Relaxed point defects in PAsIn2 (I-42d)

Each is one defect in a periodic cell, named by the atoms that it adds and removes. Nearby atoms may have rearranged, and its site needn't be the most stable one. Unless it was free, the lattice is the bulk crystal's, which may come from another functional.

One interstitial As atom (As13In24P12, charge +3), relaxed in r2SCAN:
49
Lattice="3.0035 -9.0105 -6.0026 3.0035 9.0105 -6.0026 9.0105 -3.0035 6.0026" pbc="T T T"
P 6.067 -0.025 -11.944
P 6.05 -2.932 -9.084
In 4.445 -4.443 -7.467
In 4.517 1.568 -7.523
In 7.504 -1.547 -7.329
As 6.07 -5.932 -6.054
P 9.043 -3.005 -5.967
As 5.978 0.047 -5.976
As 12.02 -0.016 -5.981
P 8.988 3.006 -5.992
In 4.468 -7.292 -4.516
In 7.582 -4.47 -4.475
In 13.337 -4.476 -4.516
In 4.441 -1.494 -4.512
In 10.421 -1.472 -4.474
In 7.571 1.502 -4.483
In 4.441 4.328 -4.511
As 4.466 7.526 -4.531
As 5.995 -9 -3.013
P 9.006 -6 -3.014
P 2.968 -5.945 -2.993
As 11.957 -2.96 -2.96
As 6.019 -2.95 -3.007
P 3.042 0.047 -3.043
P 9.009 0.028 -3.001
As 6.037 2.994 -2.975
As 11.975 2.989 -3.045
P 9.04 5.996 -2.979
In 1.514 -1.429 -1.703
In 10.49 -10.475 -1.577
In 4.609 -4.613 -1.595
In 10.47 -4.559 -1.49
In 7.537 -1.411 -1.5
In 4.52 1.436 -1.5
In 10.513 1.443 -1.51
In 7.495 4.601 -1.503
In 7.589 -7.366 -1.425
P 11.996 -0.022 -0.054
As 8.965 2.979 -0.056
P 12.007 -5.961 -0.015
As 3 -2.977 0.017
As 8.993 -2.993 -0.007
P 6.032 0.025 -0.021
In 10.575 -7.462 1.471
In 7.446 -4.484 1.478
In 4.72 -1.48 1.507
In 10.587 -1.517 1.452
In 7.433 1.515 1.502
As 9.061 0.021 2.95
